Relaxed crystal structures

CsRe(PO4)2 (P-3), relaxed in r2SCAN:
{"group": "P-3", "cell": {"a": 4.879, "c": 9.211}, "sites": [["Cs", "1a", 0, 0, 0], ["Re", "1b", 0, 0, 0.5], ["P", "2d", "1/3", "2/3", 0.3121], ["O", "2d", "1/3", "2/3", 0.1514], ["O", "6g", 0.0631, 0.3492, 0.3754]]}

NiCrO(PO4) (C2/c), relaxed in r2SCAN:
{"group": "C2/c", "cell": {"a": 7.497, "b": 7.508, "c": 7.107, "beta": 121.99}, "sites": [["Cr", "4b", 0, 0.5, 0], ["Ni", "4c", 0.25, 0.25, 0], ["P", "4e", 0, 0.1271, 0.25], ["O", "4e", 0, 0.6119, 0.25], ["O", "8f", 0.0363, 0.2472, 0.0985], ["O", "8f", 0.8084, 0.0041, 0.1264]]}

CuMn(PO4)2 (P-1), relaxed in r2SCAN:
{"group": "P-1", "cell": {"a": 4.553, "b": 4.762, "c": 6.539, "alpha": 96.3, "beta": 88.74, "gamma": 113.25}, "sites": [["Cu", "1a", 0, 0, 0], ["Mn", "1b", 0, 0, 0.5], ["P", "2i", 0.6467, 0.3267, 0.2751], ["O", "2i", 0.7686, 0.2459, 0.0714], ["O", "2i", 0.7673, 0.2295, 0.4598], ["O", "2i", 0.7304, 0.6777, 0.309], ["O", "2i", 0.268, 0.1635, 0.2699]]}

NiCr(PO4)2 (C2/m), relaxed in r2SCAN:
{"group": "C2/m", "cell": {"a": 7.759, "b": 5.176, "c": 6.182, "beta": 91.09}, "sites": [["Ni", "2a", 0, 0, 0], ["Cr", "2c", 0, 0, 0.5], ["P", "4i", 0.3491, 0, 0.254], ["O", "4i", 0.2378, 0, 0.4564], ["O", "4i", 0.247, 0, 0.0445], ["O", "8j", 0.0332, 0.255, 0.7354]]}
